Relaxed point defects in ZrO2 (P21/c)

Each is one defect in a periodic cell, named by the atoms that it adds and removes. Nearby atoms may have rearranged, and its site needn't be the most stable one. Unless it was free, the lattice is the bulk crystal's, which may come from another functional.

Zr in place of one O atom (O47Zr25, charge +4), loosely relaxed in r2SCAN:
72
Lattice="6.0166 -5.2258 -5.2699 6.0166 5.2258 -5.2699 3.4293 0 10.513" pbc="T T T"
O 9.289 1.228 -7.855
Zr 10.009 -0.256 -6.454
O 11.731 0.757 -6.08
O 8.405 -1.334 -5.393
O 9.004 1.44 -5.298
O 10.672 -0.864 -4.454
Zr 7.533 0.322 -4.53
O 5.507 4.302 -4.43
O 5.607 -0.853 -4.273
Zr 12.427 0.191 -4.113
Zr 9.57 -2.42 -3.755
Zr 4.334 2.786 -3.734
Zr 9.574 2.867 -3.724
O 11.245 1.734 -3.455
O 6.054 -3.503 -3.389
O 6.055 1.571 -3.382
O 7.957 3.947 -2.717
O 8.315 1.164 -2.567
O 8.41 -3.955 -2.506
O 3.261 1.234 -2.482
Zr 6.166 -0.284 -2.324
O 10.152 -1.771 -1.851
O 5.02 -1.804 -1.769
O 5.155 3.466 -1.848
Zr 6.868 -3.044 -1.468
Zr 6.919 2.545 -1.499
Zr 9.177 -0.157 -1.112
Zr 14.222 -0.246 -1.112
Zr 3.645 -0.179 -0.949
O 10.863 0.863 -0.837
O 5.56 0.966 -0.791
O 7.299 -1.142 -0.567
O 2.239 -1.363 -0.056
O 12.616 -1.371 -0.115
O 7.542 3.943 -0.079
O 13.137 1.314 0.084
O 7.958 1.385 0.089
O 7.99 -3.814 0.153
O 2.76 1.346 0.158
O 9.722 -0.864 0.803
O 4.647 -0.842 0.811
Zr 6.425 0.246 1.106
Zr 11.559 0.176 1.092
Zr 1.17 0.191 1.152
Zr 8.656 2.845 1.521
Zr 8.714 -2.451 1.596
O 5.222 1.725 1.814
O 10.384 1.737 1.755
O 10.402 -3.499 1.852
O 7.096 -1.28 2.428
O 12.228 -1.312 2.508
O 7.043 3.936 2.532
O 7.536 1.261 2.737
O 7.566 -3.977 2.756
O 9.404 3.494 3.409
O 4.267 -1.75 3.452
O 9.386 -1.747 3.517
Zr 11.143 2.448 3.602
Zr 6.018 -2.834 3.72
Zr 11.101 -2.841 3.741
Zr 5.972 2.406 3.74
Zr 8.181 -0.188 4.119
Zr 3.135 -0.212 4.184
O 9.942 0.91 4.363
O 9.94 -4.379 4.466
O 4.814 0.892 4.469
O 6.705 -1.347 5.131
O 7.15 1.321 5.366
O 3.85 -0.871 6.076
Zr 5.566 0.207 6.366
Zr 7.738 -2.483 6.734
O 6.204 -1.284 7.779

Zr in place of one O atom (O47Zr25, charge +6), loosely relaxed in r2SCAN:
72
Lattice="6.0166 -5.2258 -5.2699 6.0166 5.2258 -5.2699 3.4293 0 10.513" pbc="T T T"
O 9.299 1.309 -7.853
Zr 10.034 -0.209 -6.497
O 11.756 0.765 -6.122
O 8.482 -1.373 -5.504
O 8.978 1.401 -5.286
Zr 7.531 0.161 -4.656
O 10.731 -0.916 -4.556
O 5.485 4.283 -4.457
O 5.578 -0.554 -4.1
Zr 12.392 0.236 -4.102
Zr 9.571 -2.41 -3.765
Zr 9.518 2.921 -3.756
Zr 4.305 -2.41 -3.742
O 6.059 -3.425 -3.422
O 11.137 1.712 -3.429
O 8.005 -1.163 -2.865
O 7.519 1.368 -2.868
O 7.911 3.999 -2.676
O 8.427 -3.937 -2.507
O 3.255 1.294 -2.522
Zr 6.285 -0.254 -2.157
O 5.097 3.435 -1.996
O 10.265 -1.733 -1.86
O 5.027 -1.738 -1.746
Zr 6.904 -3.027 -1.481
Zr 6.841 2.727 -1.385
Zr 14.202 -0.203 -1.132
Zr 3.577 -0.157 -0.973
Zr 9.225 -0.247 -1.031
O 5.485 1.007 -0.872
O 10.767 0.956 -0.814
O 7.279 -1.164 -0.417
O 12.557 -1.285 -0.141
O 2.204 -1.351 -0.042
O 7.911 1.409 0.007
O 7.569 4.018 -0.034
O 13.104 1.386 0.088
O 7.984 -3.791 0.159
O 2.727 1.352 0.154
O 9.726 -0.864 0.792
O 4.602 -0.81 0.791
Zr 6.406 0.254 1.117
Zr 11.545 0.294 1.09
Zr 1.137 0.216 1.152
Zr 8.658 2.881 1.516
Zr 8.655 -2.435 1.617
O 10.368 -3.462 1.835
O 5.231 1.741 1.793
O 10.35 1.757 1.796
O 7.052 -1.239 2.466
O 12.157 -1.219 2.461
O 7.052 3.98 2.519
O 7.553 1.286 2.69
O 7.514 -3.915 2.76
O 4.216 -1.732 3.422
O 9.383 3.533 3.4
O 9.365 -1.699 3.565
Zr 11.11 2.48 3.632
Zr 5.976 -2.775 3.73
Zr 11.058 -2.846 3.717
Zr 5.995 2.436 3.698
Zr 8.144 -0.122 4.099
Zr 3.162 -0.161 4.183
O 4.856 0.901 4.444
O 9.897 0.968 4.4
O 9.92 -4.367 4.456
O 6.736 -1.287 5.164
O 7.161 1.406 5.342
O 3.885 -0.867 6.059
Zr 5.556 0.235 6.353
Zr 7.546 2.929 6.703
O 6.18 -1.239 7.808

Zr in place of one O atom (O47Zr25, charge -2), loosely relaxed in r2SCAN:
72
Lattice="6.0166 -5.2258 -5.2699 6.0166 5.2258 -5.2699 3.4293 0 10.513" pbc="T T T"
O 9.286 1.231 -7.861
Zr 9.977 -0.251 -6.42
O 11.757 0.662 -6.136
O 8.394 -1.367 -5.443
O 9.058 1.434 -5.294
O 10.738 -0.894 -4.482
O 5.52 4.324 -4.471
Zr 7.515 0.275 -4.427
O 5.684 -0.881 -4.347
Zr 12.4 0.176 -4.171
Zr 4.393 -2.397 -3.707
Zr 9.392 -2.313 -3.65
Zr 4.347 2.801 -3.75
Zr 9.516 2.828 -3.741
O 11.257 1.76 -3.484
O 6.059 -3.553 -3.442
O 6.016 1.663 -3.435
O 7.93 3.949 -2.743
O 8.252 1.248 -2.563
O 8.452 -4.03 -2.528
O 3.184 1.281 -2.514
Zr 6.386 -0.264 -2.163
O 5.092 3.478 -1.89
O 10.197 -1.817 -1.758
O 4.995 -1.943 -1.659
Zr 6.865 -3.002 -1.491
Zr 6.843 2.497 -1.518
Zr 9.089 -0.202 -1.175
Zr 14.219 -0.235 -1.129
Zr 3.819 -0.197 -1.038
O 10.873 0.853 -0.879
O 5.51 1.061 -0.689
O 7.356 -1.252 -0.309
O 2.244 -1.375 -0.083
O 12.629 -1.348 -0.135
O 7.565 3.907 -0.086
O 8.033 -3.856 0.122
O 2.741 1.355 0.125
O 7.947 1.374 0.127
O 13.16 1.356 0.086
O 9.771 -0.849 0.833
O 4.615 -0.826 0.874
Zr 1.249 0.197 1.107
Zr 11.56 0.208 1.064
Zr 6.369 0.29 1.155
Zr 8.648 -2.383 1.511
Zr 8.647 2.83 1.515
O 10.411 1.779 1.72
O 10.349 -3.475 1.789
O 5.222 1.758 1.871
O 7.069 -1.253 2.489
O 12.189 -1.287 2.472
O 7.056 3.944 2.531
O 7.557 -3.962 2.741
O 7.587 1.254 2.757
O 9.407 3.484 3.414
O 4.237 -1.792 3.48
O 9.363 -1.763 3.468
Zr 11.192 2.44 3.644
Zr 6.01 -2.834 3.729
Zr 11.114 -2.847 3.73
Zr 5.952 2.392 3.719
Zr 3.087 -0.23 4.163
Zr 8.24 -0.203 4.163
O 9.984 0.896 4.301
O 9.919 -4.376 4.412
O 4.813 0.838 4.458
O 6.696 -1.331 5.153
O 7.137 1.326 5.365
O 3.833 -0.864 6.099
Zr 5.549 0.223 6.368
O 6.182 -1.273 7.753

Zr in place of one O atom (O47Zr25, charge +3, atomic moments summing to 0.8 μB), loosely relaxed in r2SCAN:
72
Lattice="6.0166 -5.2258 -5.2699 6.0166 5.2258 -5.2699 3.4293 0 10.513" pbc="T T T"
O 9.307 1.226 -7.864
Zr 10.013 -0.246 -6.455
O 11.738 0.774 -6.091
O 8.454 -1.375 -5.43
O 9.024 1.44 -5.294
O 10.694 -0.871 -4.456
Zr 7.527 0.271 -4.538
O 5.523 4.308 -4.449
O 5.629 -0.865 -4.311
Zr 12.439 0.191 -4.133
Zr 4.336 -2.476 -3.775
Zr 9.554 -2.413 -3.762
Zr 4.358 2.788 -3.748
Zr 9.569 2.843 -3.739
O 11.253 1.725 -3.456
O 6.069 -3.522 -3.411
O 6.072 1.621 -3.419
O 7.966 3.932 -2.734
O 8.302 1.12 -2.562
O 8.426 -3.972 -2.516
O 3.285 1.222 -2.498
Zr 6.271 -0.252 -2.355
O 5.164 3.487 -1.862
O 5.049 -1.792 -1.796
O 10.197 -1.789 -1.842
Zr 6.891 -3.015 -1.487
Zr 6.91 2.53 -1.509
Zr 14.238 -0.253 -1.127
Zr 9.187 -0.199 -1.118
Zr 3.701 -0.206 -0.972
O 10.877 0.845 -0.853
O 5.571 0.97 -0.795
O 7.328 -1.163 -0.48
O 2.265 -1.366 -0.077
O 12.637 -1.376 -0.134
O 7.551 3.939 -0.096
O 8.012 -3.824 0.136
O 2.787 1.321 0.144
O 13.158 1.312 0.073
O 7.973 1.385 0.086
O 4.659 -0.865 0.809
O 9.751 -0.869 0.812
Zr 1.197 0.185 1.132
Zr 6.437 0.239 1.096
Zr 11.578 0.176 1.079
Zr 8.674 2.834 1.504
Zr 8.719 -2.45 1.578
O 10.416 1.753 1.725
O 10.419 -3.501 1.825
O 5.229 1.711 1.816
O 7.107 -1.286 2.437
O 12.238 -1.313 2.485
O 7.065 3.93 2.514
O 7.578 -3.982 2.74
O 7.563 1.249 2.724
O 9.413 3.471 3.408
O 4.267 -1.772 3.453
O 9.398 -1.781 3.505
Zr 11.157 2.426 3.608
Zr 11.131 -2.859 3.722
Zr 6.026 -2.844 3.716
Zr 5.993 2.388 3.722
Zr 8.212 -0.206 4.114
Zr 3.142 -0.222 4.17
O 9.976 0.864 4.292
O 9.961 -4.394 4.441
O 4.834 0.869 4.454
O 6.71 -1.357 5.131
O 7.168 1.313 5.352
O 3.856 -0.866 6.074
Zr 5.585 0.196 6.353
O 6.214 -1.293 7.774

Zr in place of one O atom (O47Zr25, charge +1, atomic moments summing to 0.8 μB), loosely relaxed in r2SCAN:
72
Lattice="6.0166 -5.2258 -5.2699 6.0166 5.2258 -5.2699 3.4293 0 10.513" pbc="T T T"
O 9.301 1.223 -7.868
Zr 9.988 -0.243 -6.446
O 11.742 0.726 -6.094
O 8.44 -1.379 -5.427
O 9.036 1.432 -5.302
Zr 7.493 0.266 -4.489
O 5.534 4.305 -4.469
O 10.685 -0.881 -4.443
O 5.666 -0.882 -4.343
Zr 12.43 0.178 -4.142
Zr 4.382 -2.446 -3.752
Zr 9.517 -2.406 -3.753
Zr 9.556 2.837 -3.761
Zr 4.36 2.796 -3.742
O 11.262 1.729 -3.467
O 6.074 -3.56 -3.437
O 6.055 1.644 -3.429
O 7.972 3.941 -2.747
O 8.315 1.15 -2.602
O 8.433 -3.985 -2.519
O 3.233 1.263 -2.514
Zr 6.317 -0.251 -2.27
O 5.143 3.502 -1.877
O 10.217 -1.789 -1.823
O 5.021 -1.918 -1.728
Zr 6.861 -3.01 -1.509
Zr 6.884 2.489 -1.531
Zr 9.148 -0.214 -1.141
Zr 14.243 -0.25 -1.129
Zr 3.825 -0.207 -1.026
O 10.866 0.848 -0.867
O 5.552 1.052 -0.722
O 7.336 -1.205 -0.404
O 2.277 -1.376 -0.09
O 12.641 -1.364 -0.137
O 7.557 3.914 -0.092
O 8 -3.846 0.131
O 2.787 1.331 0.138
O 13.16 1.329 0.072
O 7.993 1.363 0.094
O 4.671 -0.855 0.832
O 9.764 -0.869 0.805
Zr 1.24 0.175 1.101
Zr 11.579 0.199 1.069
Zr 6.422 0.256 1.117
Zr 8.697 -2.433 1.547
Zr 8.675 2.831 1.504
O 10.415 1.758 1.721
O 10.385 -3.5 1.806
O 5.219 1.712 1.856
O 7.103 -1.278 2.455
O 12.218 -1.297 2.479
O 7.067 3.928 2.516
O 7.574 -3.981 2.736
O 7.571 1.255 2.733
O 9.425 3.484 3.399
O 4.271 -1.771 3.452
O 9.395 -1.771 3.476
Zr 11.193 2.443 3.619
Zr 11.133 -2.866 3.719
Zr 6.026 -2.842 3.719
Zr 5.986 2.385 3.73
Zr 8.234 -0.204 4.129
Zr 3.126 -0.233 4.165
O 9.976 0.892 4.29
O 9.952 -4.387 4.423
O 4.826 0.864 4.456
O 6.711 -1.344 5.133
O 7.163 1.319 5.355
O 3.856 -0.871 6.07
Zr 5.584 0.204 6.359
O 6.216 -1.29 7.742

Zr in place of one O atom (O47Zr25, charge +5, atomic moments summing to 0.8 μB), loosely relaxed in r2SCAN:
72
Lattice="6.0166 -5.2258 -5.2699 6.0166 5.2258 -5.2699 3.4293 0 10.513" pbc="T T T"
O 9.288 1.298 -7.86
Zr 10.044 -0.204 -6.491
O 11.757 0.792 -6.135
O 8.498 -1.394 -5.499
O 8.989 1.399 -5.281
O 10.742 -0.915 -4.562
Zr 7.549 0.125 -4.576
O 5.479 4.284 -4.467
O 5.511 -0.577 -4.188
Zr 12.395 0.253 -4.122
Zr 9.572 -2.422 -3.769
Zr 4.284 -2.418 -3.747
Zr 9.492 2.895 -3.737
O 6.046 -3.43 -3.448
O 11.134 1.705 -3.42
O 7.973 -1.278 -2.859
O 7.775 1.339 -2.73
O 7.896 3.998 -2.683
O 8.42 -3.95 -2.518
O 3.278 1.282 -2.518
Zr 6.262 -0.197 -2.286
O 5.119 3.442 -2.012
O 10.276 -1.692 -1.884
O 5.02 -1.739 -1.772
Zr 6.897 -2.96 -1.516
Zr 6.862 2.691 -1.362
Zr 9.174 -0.214 -1.088
Zr 14.199 -0.203 -1.135
Zr 3.628 -0.182 -0.956
O 5.496 1.037 -0.84
O 10.738 0.976 -0.81
O 7.265 -1.111 -0.443
O 12.549 -1.28 -0.146
O 2.211 -1.356 -0.036
O 7.565 4.025 -0.035
O 7.975 -3.756 0.145
O 7.927 1.431 0.067
O 13.083 1.38 0.075
O 2.729 1.33 0.154
O 9.709 -0.859 0.752
O 4.612 -0.84 0.797
Zr 6.408 0.249 1.1
Zr 11.517 0.29 1.075
Zr 1.14 0.215 1.153
Zr 8.654 2.888 1.533
Zr 8.667 -2.42 1.609
O 10.379 -3.462 1.84
O 5.222 1.723 1.815
O 10.333 1.74 1.824
O 7.064 -1.246 2.458
O 12.15 -1.221 2.458
O 7.051 3.986 2.517
O 7.52 -3.915 2.749
O 7.546 1.284 2.715
O 4.221 -1.71 3.423
O 9.388 3.532 3.415
O 9.386 -1.689 3.551
Zr 11.073 -2.859 3.725
Zr 5.971 -2.777 3.718
Zr 5.984 2.434 3.701
Zr 11.117 2.455 3.659
Zr 8.164 -0.123 4.125
Zr 3.14 -0.155 4.176
O 9.911 -4.361 4.453
O 4.824 0.925 4.463
O 9.903 0.982 4.459
O 6.706 -1.289 5.148
O 7.142 1.412 5.348
O 3.875 -0.86 6.065
Zr 5.558 0.229 6.358
Zr 7.539 2.937 6.708
O 6.168 -1.249 7.809

Zr in place of one O atom (O47Zr25, charge -1, atomic moments summing to 0.7 μB), loosely relaxed in r2SCAN:
72
Lattice="6.0166 -5.2258 -5.2699 6.0166 5.2258 -5.2699 3.4293 0 10.513" pbc="T T T"
O 9.282 1.232 -7.864
Zr 9.973 -0.242 -6.43
O 11.741 0.688 -6.111
O 8.404 -1.36 -5.439
O 9.053 1.442 -5.3
O 10.705 -0.888 -4.463
Zr 7.494 0.287 -4.457
O 5.522 4.319 -4.464
O 5.689 -0.879 -4.342
Zr 12.399 0.176 -4.156
Zr 4.397 -2.398 -3.711
Zr 9.414 -2.333 -3.683
Zr 4.347 2.8 -3.739
Zr 9.529 2.833 -3.748
O 11.255 1.75 -3.471
O 6.055 -3.561 -3.434
O 6.017 1.66 -3.433
O 7.942 3.948 -2.739
O 8.264 1.204 -2.588
O 8.43 -4.016 -2.512
O 3.184 1.282 -2.512
Zr 6.393 -0.267 -2.178
O 5.103 3.484 -1.874
O 10.204 -1.811 -1.771
O 4.991 -1.937 -1.663
Zr 6.852 -2.999 -1.499
Zr 6.847 2.477 -1.531
Zr 9.099 -0.22 -1.16
Zr 14.225 -0.236 -1.122
Zr 3.825 -0.197 -1.045
O 10.856 0.862 -0.869
O 5.524 1.047 -0.696
O 7.352 -1.252 -0.313
O 2.248 -1.368 -0.084
O 12.63 -1.347 -0.133
O 7.553 3.901 -0.085
O 8.012 -3.86 0.135
O 2.756 1.355 0.133
O 7.96 1.365 0.12
O 13.156 1.356 0.086
O 9.769 -0.858 0.823
O 4.624 -0.828 0.864
Zr 1.243 0.194 1.107
Zr 11.566 0.215 1.066
Zr 6.373 0.283 1.149
Zr 8.655 -2.395 1.525
Zr 8.651 2.831 1.516
O 10.399 1.767 1.729
O 10.349 -3.483 1.799
O 5.207 1.752 1.869
O 7.072 -1.257 2.484
O 12.195 -1.284 2.477
O 7.055 3.94 2.529
O 7.557 -3.967 2.744
O 7.57 1.262 2.756
O 9.413 3.499 3.406
O 4.246 -1.778 3.471
O 9.37 -1.754 3.468
Zr 11.194 2.449 3.634
Zr 6.012 -2.834 3.733
Zr 11.111 -2.847 3.728
Zr 5.958 2.394 3.732
Zr 3.093 -0.233 4.171
Zr 8.236 -0.198 4.157
O 9.96 0.922 4.307
O 9.924 -4.37 4.424
O 4.811 0.849 4.458
O 6.699 -1.327 5.152
O 7.137 1.331 5.365
O 3.838 -0.871 6.086
Zr 5.555 0.221 6.369
O 6.184 -1.276 7.747

One O vacancy (O95Zr48, charge +2), loosely relaxed in r2SCAN:
143
Lattice="-4.2918 10.4515 -5.2521 -4.2918 -10.4515 -5.2521 -6.8791 0 10.5308" pbc="T T T"
O -6.623 -1.308 -7.996
O -6.718 3.949 -7.974
O -6.549 1.295 -7.886
O -9.507 -1.754 -7.043
Zr -7.767 -2.839 -6.787
Zr -7.74 2.492 -6.631
Zr -5.528 -5.463 -6.37
Zr -10.681 -0.208 -6.355
Zr -5.543 -0.244 -6.354
Zr -5.515 5.034 -6.348
O -8.939 0.896 -6.137
O -7.116 -1.341 -5.377
O -7.088 3.904 -5.318
O -6.632 -3.885 -5.141
O -6.61 1.356 -5.136
O -6.635 6.584 -5.126
O -4.745 -6.264 -4.478
O -4.789 -0.892 -4.465
O -9.936 -0.847 -4.44
O -4.772 4.366 -4.425
O -4.802 9.714 -4.326
Zr -8.253 -4.954 -4.166
Zr -8.198 0.21 -4.15
Zr -8.206 5.466 -4.129
Zr -6.181 -7.532 -3.772
Zr -11.128 -2.383 -3.73
Zr -5.97 -2.41 -3.725
Zr -5.948 2.84 -3.693
Zr -5.96 8.064 -3.706
O -9.372 1.739 -3.456
O -4.208 7.008 -3.476
O -9.389 -3.45 -3.447
O -4.255 -3.527 -3.431
O -4.235 1.728 -3.437
O -7.577 -6.465 -2.749
O -12.69 -1.274 -2.721
O -7.535 -1.267 -2.742
O -2.391 -1.277 -2.738
O -2.387 3.938 -2.742
O -7.54 3.975 -2.724
O -7.065 -3.963 -2.507
O -12.212 1.266 -2.512
O -7.054 1.269 -2.507
O -7.057 6.518 -2.506
O -5.189 -7.05 -1.947
O -10.356 -1.741 -1.811
O -5.208 -1.749 -1.808
O -10.356 3.49 -1.818
O -5.218 3.483 -1.795
Zr -8.631 -2.837 -1.511
Zr -3.475 -2.831 -1.525
Zr -8.622 2.402 -1.524
Zr -3.499 2.383 -1.539
Zr -8.644 7.629 -1.506
Zr -6.377 -5.444 -1.098
Zr -11.497 -0.207 -1.116
Zr -6.403 -0.224 -1.098
Zr -1.253 -0.188 -1.084
Zr -6.417 5.015 -1.092
O -9.817 -4.353 -0.805
O -4.648 -4.384 -0.827
O -9.799 0.873 -0.81
O -4.659 0.851 -0.819
O -9.824 6.099 -0.795
O -4.678 6.106 -0.83
O -7.95 -6.581 -0.123
O -13.119 -1.35 -0.104
O -7.976 -1.36 -0.099
O -2.778 -1.327 -0.108
O -7.984 3.878 -0.101
O -2.868 3.913 -0.117
O -7.971 9.109 -0.105
O -7.503 -9.117 0.114
O -12.636 -3.879 0.121
O -7.469 -3.911 0.117
O -12.613 1.321 0.106
O -7.49 1.337 0.129
O -2.355 1.383 0.123
O -7.498 6.572 0.121
O -10.778 -6.137 0.805
O -5.602 -6.149 0.764
O -10.802 -0.89 0.823
O -5.649 -0.883 0.824
O -10.807 4.334 0.837
O -5.664 4.369 0.826
Zr -14.099 0.047 1.025
Zr -9.054 -5.035 1.104
Zr -9.07 0.21 1.124
Zr -3.935 0.203 1.107
Zr -9.066 5.437 1.113
Zr -6.818 -7.636 1.524
Zr -6.842 -2.403 1.54
Zr -11.997 2.835 1.533
Zr -6.837 2.83 1.53
Zr -11.927 -2.445 1.558
O -5.107 -3.493 1.821
O -10.31 1.698 1.844
O -5.086 1.747 1.815
O -10.266 6.957 1.844
O -10.237 -3.529 1.851
O -8.397 -6.51 2.517
O -8.415 -1.281 2.532
O -3.25 -1.255 2.523
O -8.423 3.944 2.527
O -2.747 1.296 2.726
O -7.919 6.487 2.739
O -13.069 -3.986 2.757
O -7.915 -3.97 2.758
O -7.946 1.265 2.752
O -11.202 -6.931 3.413
O -6.079 -1.735 3.449
O -6.081 3.478 3.447
O -11.214 -1.753 3.477
O -11.283 3.452 3.468
O -11.2 8.775 3.503
Zr -9.492 -8.051 3.739
Zr -9.514 2.385 3.749
Zr -9.491 7.596 3.718
Zr -9.486 -2.852 3.768
Zr -4.373 2.376 3.752
Zr -7.25 -5.45 4.161
Zr -7.278 -0.23 4.167
Zr -7.259 4.998 4.159
O -10.672 6.091 4.446
O -10.703 -4.36 4.489
O -10.73 0.876 4.453
O -5.553 0.88 4.463
O -10.764 -9.416 4.662
O -8.836 -6.581 5.158
O -8.842 -1.355 5.166
O -8.84 3.879 5.155
O -8.364 -3.894 5.399
O -8.384 1.332 5.382
O -6.507 -0.897 6.077
Zr -9.942 -5.018 6.383
Zr -9.934 0.205 6.374
Zr -4.779 0.2 6.369
Zr -9.915 5.44 6.377
Zr -7.7 -2.392 6.806
Zr -7.691 2.822 6.793
O -5.997 1.669 7.137
O -8.782 -3.959 8.022
O -8.786 1.256 8.027
